Relaxed surfaces of V2S2O11 (P21/c)

Miller indices refer to the conventional cell with roughly a = 9.9 Å, b = 8.9 Å, c = 9.5 Å, beta = 104.6°. A slab's termination, or an adsorbate's site, needn't be the most stable one. Unless it was free, the lattice is the bulk crystal's, which may come from another functional.

A (110) slab with H2O added as an adsorbate (2 H, 89 O, 16 S and 16 V atoms), relaxed in r2SCAN with the first 38 atoms held:
123
Lattice="9.5254 0 0 -2.5892 13.125 0 0 0 28.2249" pbc="T T F"
O 4.921 5.689 5.542
O 2.951 10.903 5.95
O 4.389 0.63 6.244
O 5.574 3.284 6.806
V 5.227 5.09 6.946
O 0.736 2.592 7.252
O -1.545 10.572 7.312
S 2.705 10.754 7.333
O 7.607 2.095 7.443
O 1.356 10.03 7.571
O 6.559 5.893 7.652
O 0.138 12.378 7.712
V 4.061 0.472 7.754
S 6.382 2.58 7.942
O 2.901 1.901 8.019
O 3.737 9.911 8.012
O 3.837 5.481 8.106
O 2.643 12.031 8.123
V -0.26 10.763 8.176
S 1.468 2.262 8.418
O 5.492 1.548 8.526
O -0.748 4.995 8.685
O 6.465 3.63 9.01
O 6.324 8.874 9.014
O -0.745 8.992 9.143
O 3.686 7.598 9.165
O 0.932 1.222 9.292
O 1.669 3.52 9.266
V 7.385 5.351 9.255
S 3.919 6.175 9.474
S 7.52 8.563 9.758
O 7.661 7.072 9.922
V 4.027 9.393 9.878
O 4.89 11.117 10.048
O 3.582 0.276 10.127
O 5.193 5.921 10.095
O -0.125 11.226 10.083
O 2.77 5.678 10.244
O 2.619 9.717 10.448
O 3.947 3.228 10.595
O 5.996 13.056 10.784
V 2.527 3.78 10.915
S 0.327 12.386 10.902
O 8.711 2.626 11.018
O 7.533 4.707 11.053
O 7.474 9.138 11.138
O 4.866 8.811 11.337
S 5.131 11.955 11.268
V 0.427 1.169 11.548
O 0.401 4.703 11.46
O 1.732 2.369 11.627
O -0.9 12.849 11.612
S 8.696 3.974 11.655
O 3.826 12.529 11.674
O 1.212 11.841 11.972
O 5.747 11.181 12.324
O 2.942 4.625 12.646
V 6.145 8.89 12.571
O 1.752 7.359 12.666
O 6.453 7.388 12.828
O 4.838 1.085 12.913
O -0.01 1.067 13.039
O 8.342 3.794 13.077
V 2.537 12.704 13.166
O 2.928 10.388 13.415
O 7.51 9.771 13.711
S 2.595 4.456 14.072
O 0.027 6.068 14.118
O 0.071 8.706 14.123
O 4.861 9.055 14.064
V 1.342 7.26 14.162
O 1.358 3.739 14.279
O 3.83 12.752 14.391
S 3.548 9.617 14.471
O 1.227 12.457 14.601
O 3.753 3.733 14.678
O 2.57 5.819 14.692
V -0.775 4.642 14.797
S -1.163 9.205 14.795
O 2.69 8.5 14.939
O 7.329 5.195 15.103
O 6.053 11.81 15.305
O 8.531 2.769 15.496
O 7.654 8.215 15.556
O -0.697 10.362 15.618
O 6.122 2.562 15.691
O 3.779 10.446 15.697
O 3.689 1.383 15.856
V 4.648 12.175 15.86
S 1.203 13.021 15.994
S 7.396 2.275 16.299
O 7.618 0.837 16.541
V 3.976 3.137 16.508
O 0.059 4.895 16.478
O 0.847 7.178 16.557
O -0.058 12.589 16.611
O 4.735 4.946 16.653
O 2.4 12.666 16.722
O 2.577 3.434 17.11
S 0.16 6.155 17.32
O 5.624 7.011 17.29
O 8.22 6.545 17.519
V -0.584 10.793 17.516
O 7.528 2.917 17.672
O 5.985 9.557 17.705
S 4.735 5.918 17.788
O 4.941 11.693 17.75
O 4.906 2.788 18.042
V 7.128 7.987 17.983
O -1.037 9.179 17.964
O -2.19 11.547 18.138
O 3.468 6.369 18.22
O 0.718 10.915 18.369
S 5.978 10.871 18.438
O 0.681 5.785 18.604
V 6.227 3.492 18.935
O 5.485 5.221 18.94
H -0.762 4.792 19.251
O 6.955 7.757 19.517
O 7.964 4.488 19.729
O 5.768 10.776 19.833
O 6.122 2.741 20.295
H 7.784 5.162 20.394

A (110) slab with H2O added as an adsorbate (2 H, 89 O, 16 S and 16 V atoms), relaxed in r2SCAN with the first 38 atoms held:
123
Lattice="9.5254 0 0 -2.5892 13.125 0 0 0 28.2249" pbc="T T F"
O 4.921 5.689 5.542
O 2.951 10.903 5.95
O 4.389 0.63 6.244
O 5.574 3.284 6.806
V 5.227 5.09 6.946
O 0.736 2.592 7.252
O -1.545 10.572 7.312
S 2.705 10.754 7.333
O 7.607 2.095 7.443
O 1.356 10.03 7.571
O 6.559 5.893 7.652
O 0.138 12.378 7.712
V 4.061 0.472 7.754
S 6.382 2.58 7.942
O 2.901 1.901 8.019
O 3.737 9.911 8.012
O 3.837 5.481 8.106
O 2.643 12.031 8.123
V -0.26 10.763 8.176
S 1.468 2.262 8.418
O 5.492 1.548 8.526
O -0.748 4.995 8.685
O 6.465 3.63 9.01
O 6.324 8.874 9.014
O -0.745 8.992 9.143
O 3.686 7.598 9.165
O 0.932 1.222 9.292
O 1.669 3.52 9.266
V 7.385 5.351 9.255
S 3.919 6.175 9.474
S 7.52 8.563 9.758
O 7.661 7.072 9.922
V 4.027 9.393 9.878
O 4.89 11.117 10.048
O 3.582 0.276 10.127
O 5.193 5.921 10.095
O -0.125 11.226 10.083
O 2.77 5.678 10.244
O 2.619 9.717 10.448
O 3.947 3.226 10.595
O 6.004 13.055 10.785
V 2.527 3.779 10.912
S 0.326 12.387 10.901
O 8.704 2.627 11.043
O 7.528 4.709 11.052
O 7.476 9.136 11.141
O 4.868 8.809 11.336
S 5.136 11.955 11.267
O 0.395 4.706 11.465
V 0.426 1.173 11.555
O 1.731 2.372 11.629
O -0.898 12.851 11.614
S 8.689 3.982 11.669
O 3.831 12.536 11.667
O 1.214 11.839 11.968
O 5.748 11.18 12.325
O 2.931 4.637 12.632
V 6.147 8.875 12.573
O 1.747 7.375 12.661
O 6.451 7.372 12.825
O 4.834 1.093 12.888
O -0.004 1.065 13.048
O 8.328 3.822 13.091
V 2.537 12.714 13.147
O 2.94 10.393 13.395
O 7.488 9.736 13.756
S 2.584 4.464 14.057
O 0.022 6.085 14.114
O 0.081 8.732 14.125
O 4.867 9.054 14.058
V 1.34 7.275 14.158
O 1.344 3.751 14.264
O 3.826 12.769 14.376
S 3.554 9.623 14.455
O 1.225 12.472 14.583
O 3.738 3.734 14.66
O 2.565 5.825 14.68
V -0.764 4.665 14.817
S -1.146 9.204 14.825
O 2.697 8.509 14.926
O 7.345 5.215 15.153
O 6.056 11.839 15.283
O 8.528 2.782 15.497
O 7.721 8.189 15.61
O -0.703 10.374 15.634
O 6.112 2.576 15.66
O 3.784 10.458 15.677
O 3.686 1.4 15.838
V 4.647 12.189 15.837
S 1.201 13.04 15.974
S 7.379 2.285 16.279
O 7.599 0.847 16.529
V 3.954 3.157 16.496
O 0.104 4.933 16.475
O 0.845 7.235 16.482
O 4.684 4.975 16.623
O -0.064 12.608 16.587
O 2.392 12.679 16.707
O 2.548 3.429 17.094
O 5.811 6.944 17.164
S 0.303 6.183 17.321
V -0.579 10.851 17.544
O 6.034 9.578 17.594
O 7.498 2.929 17.65
S 4.8 5.983 17.718
O -1.14 6.545 17.738
O 4.938 11.69 17.726
V 7.189 8.022 17.937
O 4.881 2.812 18.025
O -0.988 9.229 17.991
O 3.603 6.613 18.121
O -2.2 11.577 18.139
S 5.978 10.855 18.389
O 0.684 11.032 18.443
O 0.997 5.823 18.51
V 6.21 3.512 18.914
O 5.466 5.257 18.895
H 8.091 5.399 19.055
O 6.87 7.836 19.449
O 7.843 4.634 19.616
H 8.666 4.186 19.845
O 5.754 10.694 19.776
O 6.207 2.695 20.241

A (011) slab (88 O, 16 S and 16 V atoms), relaxed in r2SCAN:
120
Lattice="9.8888 0 0 2.494 12.8722 0 0 0 27.6128" pbc="T T F"
O 3.497 3.993 7.249
O 8.781 2.264 7.287
O 2.77 8.874 7.968
O 7.806 10.393 8.241
S 3.162 3.893 8.62
S 9.089 2.289 8.668
O 10.251 8.476 8.817
O 0.572 1.667 8.911
O 1.809 4.564 8.871
O 5.255 10.448 8.869
O 7.935 7.918 9.121
V 1.954 9.518 9.132
O 3.135 2.551 9.195
V 6.932 9.559 9.232
O 2.974 11.178 9.194
O 9.064 3.591 9.329
O 8.157 1.327 9.423
O 4.124 4.745 9.467
O 9.607 6.254 9.461
O 4.818 12.685 9.546
O 6.68 5.391 9.586
O 5.712 0.401 9.749
S 9.315 7.671 9.673
S 4.375 11.3 9.738
O 6.114 2.938 10.122
O 5.456 8.144 10.132
O 10.321 10.802 10.118
V 10.656 4.756 10.43
V 6.681 1.32 10.549
V 1.61 1.492 10.471
V 5.672 4.616 10.483
O 2.607 8.914 10.562
O 7.441 9.994 10.776
O 1.278 3.161 10.991
O 9.391 8.082 11.061
O 4.423 10.861 11.118
O 1.689 5.697 11.269
O 0.627 0.733 11.415
O 5.013 6.223 11.547
S 5.454 7.62 11.488
S 10.374 11.288 11.495
O 3.247 1.244 11.584
O 10.106 12.721 11.617
O 9.149 4.822 11.773
O 4.19 3.474 11.943
O 8.212 2.555 11.959
O 6.824 7.731 12.093
O 11.737 11.053 12.059
O 5.553 1.465 12.237
O 6.797 4.52 12.159
S 4.204 2.082 12.326
V 2.958 9.483 12.328
S 8.137 3.935 12.372
O 4.546 8.392 12.381
V 7.968 9.283 12.448
O 9.427 10.565 12.387
O 1.944 8.537 13.014
O 7 10.089 13.35
O 8.932 8.305 13.734
O 3.777 1.942 13.78
O 3.618 10.412 13.833
O 8.352 4.049 13.879
O 10.284 2.265 14.262
O 5.451 3.817 14.599
O 7.857 1.789 15.226
V 9.316 3.071 15.165
O 2.849 3.962 15.231
S 9.147 8.419 15.241
V 4.437 2.871 15.285
S 3.191 10.272 15.286
O 11.73 10.889 15.376
O 10.459 4.623 15.519
O 10.487 7.834 15.454
O 5.547 1.301 15.553
O 3.205 8.881 15.67
O 9.072 9.799 15.654
O 8.135 7.532 15.84
O 4.147 11.11 16.028
O 9.671 12.506 15.996
S 6.91 1.066 16.118
S 1.941 4.734 16.125
O 2.382 6.131 16.066
O 6.768 11.621 16.198
O 5.706 6.657 16.344
O 2.971 1.494 16.494
O 7.892 4.272 16.552
O 6.117 9.193 16.622
O 9.843 2.36 16.837
O 4.788 3.44 17.051
V 1.723 7.738 17.13
V 5.785 10.862 17.142
V 10.603 11.034 17.063
V 6.628 7.598 17.183
O 6.962 1.552 17.495
O 1.938 4.21 17.481
O 11.17 9.417 17.491
S 3.02 1.054 17.875
S 7.969 4.683 17.94
O 11.572 11.953 17.864
O 10.604 6.963 18.026
O 3.271 7.61 18.146
O 5.071 12.541 18.067
O 7.677 6.1 18.152
O 9.127 11.027 18.19
O 8.22 8.763 18.284
O 4.421 1.176 18.418
V 10.352 2.795 18.381
O 4.26 9.803 18.418
V 5.441 2.836 18.48
O 9.348 4.436 18.492
O 2.14 1.906 18.744
O 5.586 7.79 18.742
O 6.823 10.687 18.702
O 7.033 3.878 18.796
S 8.195 10.066 18.944
S 4.233 8.461 18.993
O 9.478 1.961 19.372
O 4.625 3.48 19.645
O 8.502 10.09 20.326
O 3.898 8.361 20.364

A (10-2) slab (132 O, 24 S and 24 V atoms), relaxed in r2SCAN:
180
Lattice="9.01 0 0 0 19.5765 0 0 0 29.0372" pbc="T T F"
O 3.413 8.248 6.626
O 1.092 18.036 6.626
O 3.906 2.145 8.036
O 2.639 4.274 8
O 0.599 11.933 8.036
O 1.866 14.063 8
V 3.831 8.125 8.121
V 0.674 17.913 8.121
O 4.38 6.545 8.419
O 5.388 9.046 8.439
O 0.125 16.334 8.419
O 8.127 18.834 8.439
O 7.792 9.322 8.629
O 5.722 19.11 8.629
O 0.987 1.62 8.732
S 3.469 3.333 8.678
O 3.518 11.408 8.732
S 1.036 13.122 8.678
O 6.791 7.138 8.967
O 6.724 16.926 8.967
O 4.739 4.089 9.178
O 2.372 8.57 9.187
S 6.694 8.614 9.16
O 8.776 13.878 9.178
O 2.133 18.358 9.187
S 6.821 18.402 9.16
V 5.594 5.641 9.502
V 7.921 15.429 9.502
O 7.282 4.741 9.62
O 6.233 14.53 9.62
O 2.811 2.978 10.049
O 1.694 12.766 10.049
V 1.205 2.052 10.211
O 0.354 3.815 10.2
V 3.3 11.84 10.211
O 4.151 13.604 10.2
O 6.454 8.831 10.61
O 7.061 18.619 10.61
S 8.26 4.623 10.746
S 2.441 8.866 10.689
S 5.255 14.412 10.746
S 2.064 18.654 10.689
O 2.311 0.531 10.817
O 2.194 10.319 10.817
O 8.718 1.221 10.917
O 4.797 11.009 10.917
O 5.239 6.012 10.964
O 8.776 6 11.019
O 4.739 15.788 11.019
O 8.276 15.8 10.964
O 3.722 8.459 11.211
O 0.783 18.247 11.211
O 1.287 8.176 11.29
O 3.218 17.965 11.29
O 7.639 4.037 11.911
O 2.294 5.701 11.881
O 5.876 13.826 11.911
O 2.211 15.49 11.881
V 7.87 0.151 11.984
V 5.645 9.94 11.984
O 6.639 0.995 12.423
V 1.087 6.524 12.412
O 6.876 10.783 12.423
V 3.418 16.312 12.412
O 1.335 2.579 12.535
O 3.17 12.368 12.535
O 5.9 8.3 13.138
O 7.615 18.089 13.138
O 8.319 7.953 13.168
O 5.196 17.741 13.168
O 0.139 0.629 13.407
O 3.492 0.596 13.373
O 1.013 10.384 13.373
O 4.366 10.417 13.407
O 0.315 5.391 13.507
O 4.19 15.179 13.507
O 6.767 6.137 13.586
O 6.748 15.926 13.586
S 0.686 1.992 13.686
S 3.819 11.781 13.686
O 2.019 7.48 13.815
S 7.044 7.598 13.752
O 2.486 17.268 13.815
S 6.471 17.386 13.752
O 8.576 2.818 14.199
O 6.119 3.713 14.196
V 7.85 4.614 14.159
O 4.939 12.606 14.199
O 7.396 13.501 14.196
V 5.665 14.402 14.159
O 1.614 1.845 14.841
O 4.071 2.74 14.838
O 2.891 11.633 14.841
O 0.434 12.529 14.838
V 3.345 0.944 14.878
V 1.16 10.732 14.878
O 6.991 7.866 15.223
O 6.524 17.655 15.223
S 1.966 7.749 15.285
S 2.539 17.537 15.285
S 5.191 3.565 15.351
S 8.324 13.354 15.351
O 4.82 0.167 15.53
O 2.243 9.209 15.451
O 8.695 9.955 15.53
O 2.262 18.997 15.451
O 4.644 4.929 15.63
O 8.87 14.717 15.63
O 7.997 4.962 15.664
O 5.518 14.751 15.664
O 3.11 7.046 15.899
O 0.691 7.393 15.869
O 1.395 16.834 15.899
O 3.814 17.182 15.869
O 5.84 2.979 16.502
O 7.675 12.767 16.502
O 2.134 4.563 16.615
V 7.923 8.822 16.625
O 2.371 14.351 16.615
V 5.592 18.61 16.625
O 3.134 1.521 17.126
V 3.365 5.407 17.053
O 1.371 11.309 17.126
V 1.14 15.195 17.053
O 6.716 9.645 17.156
O 6.799 19.433 17.156
O 7.722 7.17 17.748
O 5.792 16.958 17.748
O 5.288 6.887 17.826
O 8.227 16.675 17.826
O 0.234 9.347 18.019
O 4.271 19.135 18.019
O 4.213 4.337 18.12
O 3.771 9.334 18.074
O 0.292 14.125 18.12
O 0.734 19.122 18.074
O 6.816 5.027 18.22
O 6.699 14.815 18.22
S 3.755 0.934 18.291
S 6.569 6.48 18.348
S 0.75 10.723 18.291
S 6.946 16.268 18.348
O 2.556 6.515 18.427
O 1.949 16.303 18.427
O 4.859 1.743 18.837
V 5.709 3.506 18.826
O 8.656 11.531 18.837
V 7.805 13.294 18.826
O 7.316 2.58 18.988
O 6.199 12.368 18.988
O 2.777 0.817 19.417
O 1.728 10.605 19.417
V 3.416 9.705 19.536
V 1.089 19.494 19.536
O 6.638 6.776 19.85
O 6.877 16.564 19.85
O 0.234 1.468 19.859
S 2.316 6.732 19.877
O 4.271 11.257 19.859
S 2.189 16.521 19.877
O 2.219 8.208 20.071
O 2.286 17.997 20.071
O 5.492 3.938 20.306
O 8.023 13.726 20.306
S 7.974 2.225 20.359
O 1.217 6.024 20.408
S 5.541 12.013 20.359
O 3.287 15.813 20.408
O 3.622 6.301 20.599
O 4.63 8.801 20.619
O 0.883 16.089 20.599
O 8.885 18.589 20.619
V 5.179 7.221 20.916
V 8.336 17.009 20.916
O 7.144 1.284 21.038
O 8.411 3.413 21.001
O 6.371 11.072 21.038
O 5.104 13.201 21.001
O 5.597 7.098 22.411
O 7.918 16.886 22.411

A (111) slab (132 O, 24 S and 24 V atoms), relaxed in r2SCAN:
180
Lattice="13.1116 0 0 4.3104 12.6645 0 0 0 30.4786" pbc="T T F"
O 7.106 12.118 6.597
O 9.015 3.696 7.707
O 11.185 11.804 7.784
V 7.697 12.117 8.037
O 8.676 10.56 8.258
O 4.085 1.167 8.381
O 11.613 0.262 8.552
O 15.582 9.896 8.618
O 9.004 0.009 8.868
O 2.858 3.106 9.076
S 9.021 3.303 9.068
V 12.029 11.543 9.079
O 13.215 10.078 9.175
O 6.42 12.061 9.159
O 10.175 2.311 9.306
O 1.962 5.515 9.353
O 6.595 7.31 9.499
S 3.847 2.101 9.56
O 7.789 2.732 9.599
V 10.555 0.54 9.655
S 14.671 10.086 9.682
S 9.116 10.215 9.714
O 10.575 10.184 9.721
O 5.126 2.75 9.806
O 13.619 2.251 9.998
V 1.486 4.185 10.013
O 9.433 4.472 9.952
O 8.509 9.036 10.188
O 6.365 5.074 10.283
O 14.849 11.375 10.449
O 12.813 4.803 10.458
O 8.637 11.474 10.462
S 6.806 6.495 10.635
O 3.337 1.371 10.701
O 14.744 8.991 10.697
O 11.398 12.331 10.682
V 6.813 11.927 11.003
O 11.777 1.093 11.12
S 13.192 1.502 11.185
O 8.129 6.444 11.238
V 6.372 3.485 11.268
O 13.082 7.039 11.341
O 6.28 10.503 11.292
O 0.867 0.254 11.356
O 8.979 0.96 11.507
O 10.989 5.951 11.529
O 2.032 4.193 11.61
S 12.445 5.724 11.603
O 5.817 6.906 11.749
S 7.624 0.551 11.771
V 9.485 4.658 11.828
O 6.627 1.633 11.895
O 7.88 3.943 12.051
O 12.531 9.59 12.065
O 10.388 3.453 12.231
O 5.292 3.815 12.345
V 13.718 8.619 12.323
O 13.333 2.333 12.4
O 15.43 7.026 12.669
O 7.473 12.404 12.718
O 12.881 5.132 12.851
O 11.822 12.418 13.027
O 15.029 9.863 13.11
O 4.715 8.802 13.175
V 1.495 3.566 13.304
V 5.666 7.6 13.443
O 9.827 8.615 13.384
O 2.657 2.57 13.527
O 9.41 5.547 13.62
O 7.262 8.417 13.577
O 4.27 6.231 13.867
S 2.81 6.447 13.897
O 13.323 8.042 13.961
O 7.021 5.795 14.086
O 8.471 10.771 14.135
S 7.368 11.766 14.081
O 14.209 11.873 14.139
O 2.215 5.088 14.15
O 6.058 11.192 14.283
V 8.721 8.861 14.449
S 15.052 10.664 14.364
O 16.448 11.141 14.506
O 8.818 1.556 14.575
S 8.361 5.797 14.621
V 8.309 0.104 14.805
O 13.527 3.171 14.822
O 3.364 0.195 15.011
O 11.747 10.643 14.972
O 15.578 7.267 15.093
O 13.337 0.8 15.157
O 8.7 7.074 15.321
O 6.46 0.608 15.385
O 5.562 7.679 15.468
O 14.601 9.896 15.507
O 8.511 4.703 15.656
V 13.729 7.77 15.674
S 13.676 2.077 15.858
O 13.219 6.318 15.904
O 9.9 9.398 15.973
V 4.516 11.678 16.03
S 11.296 9.874 16.115
O 7.179 9.347 16.195
O 6.711 2.787 16.328
O 12.139 8.666 16.34
O 4.766 9.768 16.344
O 1.905 2.079 16.393
S 5.869 8.773 16.397
O 13.025 12.496 16.517
S 6.116 1.427 16.582
O 4.656 1.644 16.611
O 12.627 2.327 16.858
O 5.974 12.122 16.901
V 3.26 0.275 17.036
O 6.269 5.305 16.951
O 16.521 11.924 17.094
V 7.431 4.309 17.175
O 8.521 11.737 17.303
O 11.319 10.676 17.369
O 14.526 8.121 17.451
O 9.157 2.742 17.627
O 6.608 0.849 17.809
O 5.763 8.135 17.761
O 3.634 4.059 18.133
O 8.704 5.541 18.078
O 11.65 4.422 18.248
V 12.63 11.92 18.156
O 14.157 3.932 18.427
O 13.817 10.949 18.414
O 2.299 6.242 18.583
O 3.109 0.968 18.73
V 12.552 3.216 18.65
S 14.413 7.323 18.707
O 11.049 1.923 18.949
S 9.593 2.15 18.876
O 6.894 3.681 18.869
O 13.058 6.914 18.971
O 8.956 0.836 19.138
O 8.059 7.62 19.122
O 0.797 1.43 19.24
V 2.554 4.389 19.211
O 6.956 10.036 19.187
S 8.845 6.372 19.294
O 10.26 6.781 19.358
V 6.423 8.612 19.476
S 2.12 1.379 19.843
O 5.589 6.503 19.777
O 14.95 8.208 19.796
O 11.604 11.548 19.782
O 9.225 3.072 20.02
O 4.6 9.064 20.017
O 11.499 9.164 20.03
O 2.561 2.801 20.195
O 4.727 11.503 20.291
O 12.605 3.402 20.526
V 7.44 3.689 20.465
O 8.419 5.623 20.48
O 3.8 5.124 20.673
V 11.482 7.335 20.823
S 4.121 10.324 20.765
O 15.773 10.355 20.757
S 11.677 10.452 20.796
O 14.248 5.142 20.879
S 5.079 5.773 20.919
O 2.331 0.564 20.979
O 6.964 2.359 21.125
O 11.863 5.564 21.173
O 6.816 8.478 21.319
O 13.133 10.461 21.304
S 13.017 4.571 21.41
O 6.068 4.768 21.402
V 14.319 8.996 21.4
O 13.033 7.865 21.611
O 10.425 7.612 21.926
O 10.766 10.643 21.861
O 4.841 6.708 22.098
O 4.56 9.979 22.22
V 5.539 8.422 22.442
O 15.163 8.735 22.694
O 13.022 4.179 22.771
O 6.13 8.421 23.881

A (11-1) slab (88 O, 16 S and 16 V atoms), relaxed in r2SCAN:
120
Lattice="11.7982 0 0 -5.6001 11.8555 0 0 0 27.5078" pbc="T T F"
O 9.236 0.792 7.308
O -1.315 4.359 7.399
O 0.825 5.548 7.794
S -0.481 5.184 8.205
O 6.128 9.97 8.4
O 3.606 6.653 8.49
O -2.483 11.003 8.491
O -1.235 6.495 8.597
V 9.065 1.172 8.806
O 7.479 7.826 8.978
O 7.286 1.594 9.119
O 8.259 5.385 9.054
O 10.231 2.314 9.25
V -2.905 6.786 9.321
O -1.901 8.802 9.409
O -0.355 4.52 9.642
S -2.435 10.148 9.623
V 6.468 9.113 9.651
S 4.205 6.809 9.761
O 0.851 10.49 9.775
O 4.838 8.18 9.916
O 4.063 11.645 9.89
O 5.204 5.803 10.135
O -3.783 10.007 10.315
O 6.238 3.31 10.383
S 6.785 1.96 10.527
V -0.308 2.922 10.481
O -0.121 0.869 10.764
O 5.694 1.006 10.837
O 1.552 2.919 10.817
O 3.107 6.796 10.845
O -1.618 10.802 10.753
S 5.069 11.685 11.043
O 3.759 3.687 11.135
O 5.656 10.362 11.128
V 0.199 10.873 11.133
O -2.865 6.799 11.172
O 7.902 1.868 11.448
O -1.014 3.253 11.822
V 5.428 4.479 11.848
O 6.786 7.721 11.83
S 2.498 3.439 11.884
O 0.054 9.091 11.896
O 7.218 5.312 11.982
S 7.737 6.69 12.122
O 1.687 11.189 12.14
O 9.959 0.147 12.28
O 1.983 4.641 12.492
O 4.552 5.724 12.698
V 3.117 6.815 12.716
O 2.722 2.332 12.83
O 1.199 7.199 12.75
O 5.676 3.448 12.994
O 3.749 8.209 12.985
S 0.289 8.307 13.134
O -2.971 9.455 13.138
V 8.222 0.266 13.266
O -0.792 11.453 13.271
O 8.336 6.785 13.475
O -1.011 7.649 13.478
O 6.611 1.038 14.03
O 9.062 1.902 14.033
V -2.622 8.421 14.242
O 0.792 9.09 14.236
S 5.311 0.38 14.374
O 2.971 11.087 14.37
O 1.851 0.478 14.523
O -0.075 5.239 14.514
O 2.878 6.355 14.678
O 4.401 1.488 14.757
V 2.483 1.872 14.792
O 1.048 2.962 14.809
O 3.617 4.046 15.016
O 7.44 8.54 15.228
S 9.661 1.997 15.385
O -1.687 9.353 15.367
O 10.181 3.375 15.526
S 3.102 5.248 15.624
O -0.054 11.451 15.612
O 10.613 0.966 15.677
V 0.172 4.208 15.66
O 6.614 5.434 15.686
O -2.302 6.818 16.06
O 8.465 1.888 16.335
O 1.841 5 16.373
V -0.199 9.67 16.375
O 6.142 10.18 16.38
S 6.73 8.857 16.465
O 2.493 1.89 16.662
O 4.048 5.768 16.691
O -0.094 7.68 16.671
O 5.722 7.818 16.744
O 1.618 9.74 16.755
V 5.908 5.765 17.026
S -1.185 6.726 16.98
O -0.638 5.376 17.125
O 3.783 10.535 17.192
O 0.396 2.884 17.373
O 0.762 0.507 17.592
O -4.063 8.897 17.618
S 1.395 1.878 17.747
O -0.851 10.052 17.732
O 5.955 4.167 17.866
S 2.435 10.395 17.885
V 5.331 11.429 17.856
O 1.901 11.74 18.098
V 8.505 1.9 18.186
O 7.167 6.372 18.258
O -1.686 7.093 18.389
O 9.919 0.861 18.53
O 9.14 3.302 18.454
V -3.465 7.515 18.702
O 6.835 2.192 18.911
O 1.994 2.034 19.018
O 2.483 9.539 19.017
O 5.67 10.573 19.108
S 6.081 3.503 19.303
O 4.775 3.139 19.714
O 6.915 4.328 20.109
O -3.636 7.895 20.2

A (100) slab (88 O, 16 S and 16 V atoms), relaxed in r2SCAN:
120
Lattice="9.01 0 0 0 9.5254 0 0 0 33.5" pbc="T T F"
O 5.161 0.835 7.294
O 8.354 5.598 7.294
O 0.742 1.504 7.575
O 3.763 6.267 7.575
O 1.355 4.334 7.882
O 3.15 9.097 7.882
O 3.179 1.99 8.081
O 1.326 6.752 8.081
S 4.052 0.811 8.171
S 0.453 5.573 8.171
V 1.266 2.602 8.551
V 3.239 7.365 8.551
O 8.787 2.899 9.41
O 4.728 7.662 9.41
O 6.64 4.406 9.45
O 6.875 9.169 9.45
O 4.429 0.664 9.636
O 0.076 5.427 9.636
O 2.206 2.557 10.315
O 2.299 7.32 10.315
V 7.855 4.107 10.368
V 5.66 8.87 10.368
O 6.978 2.698 11.409
O 6.537 7.461 11.409
S 1.94 2.936 11.727
S 2.565 7.699 11.727
O 6.002 0.568 11.824
O 7.512 5.331 11.824
O 0.648 3.55 11.922
O 3.857 8.312 11.922
O 8.428 0.832 12.015
O 5.087 5.595 12.015
O 3.055 3.849 12.121
O 1.45 8.612 12.121
S 7.141 1.459 12.208
S 6.374 6.222 12.208
O 2.138 1.69 12.519
O 2.367 6.452 12.519
V 1.167 0.392 13.578
O 6.874 1.776 13.631
V 3.338 5.155 13.578
O 6.641 6.538 13.631
O 4.69 3.921 14.321
O 8.825 8.684 14.321
O 2.339 0.005 14.52
O 0.369 1.712 14.482
O 8.155 3.985 14.495
O 2.166 4.767 14.52
O 4.136 6.474 14.482
O 5.36 8.747 14.495
V 7.952 2.559 15.08
V 5.563 7.322 15.08
S 5.221 3.93 15.724
S 8.294 8.693 15.724
O 6.148 2.778 15.85
O 7.367 7.54 15.85
O 7.651 0.42 16.051
O 5.864 5.183 16.051
O 4.075 3.624 16.618
O 0.43 8.387 16.618
O 8.58 2.897 16.882
O 4.935 7.659 16.882
O 1.359 1.338 17.449
O 3.146 6.101 17.449
O 1.643 3.743 17.65
O 2.862 8.506 17.65
S 0.716 2.59 17.776
S 3.789 7.353 17.776
V 3.447 3.961 18.42
V 1.058 8.724 18.42
O 8.641 0.046 19.018
O 6.67 1.753 18.98
O 3.65 2.536 19.005
O 4.874 4.809 19.018
O 6.844 6.516 18.98
O 0.855 7.299 19.005
O 0.185 2.6 19.179
O 4.32 7.363 19.179
V 7.843 1.366 19.922
O 2.369 4.745 19.869
V 5.672 6.129 19.922
O 2.136 9.508 19.869
O 6.872 0.068 20.98
O 6.643 4.831 20.98
S 1.869 0.298 21.292
S 2.636 5.061 21.292
O 7.56 2.671 21.379
O 5.955 7.434 21.379
O 0.582 0.926 21.485
O 3.923 5.689 21.485
O 5.153 2.971 21.578
O 8.362 7.734 21.578
O 3.008 1.19 21.676
O 1.497 5.953 21.676
S 6.445 3.585 21.773
S 7.07 8.348 21.773
O 2.473 3.822 22.091
O 2.032 8.585 22.091
V 3.35 2.414 23.132
V 1.155 7.176 23.132
O 6.711 3.963 23.185
O 6.804 8.726 23.185
O 4.58 1.094 23.864
O 8.934 5.857 23.864
O 2.135 2.114 24.05
O 2.37 6.877 24.05
O 4.282 3.622 24.09
O 0.223 8.385 24.09
V 5.771 3.919 24.949
V 7.744 8.681 24.949
S 4.958 0.947 25.329
S 8.557 5.71 25.329
O 7.684 4.531 25.419
O 5.831 9.294 25.419
O 5.86 2.187 25.618
O 7.655 6.95 25.618
O 8.268 0.254 25.925
O 5.247 5.017 25.925
O 3.849 0.923 26.206
O 0.656 5.686 26.206
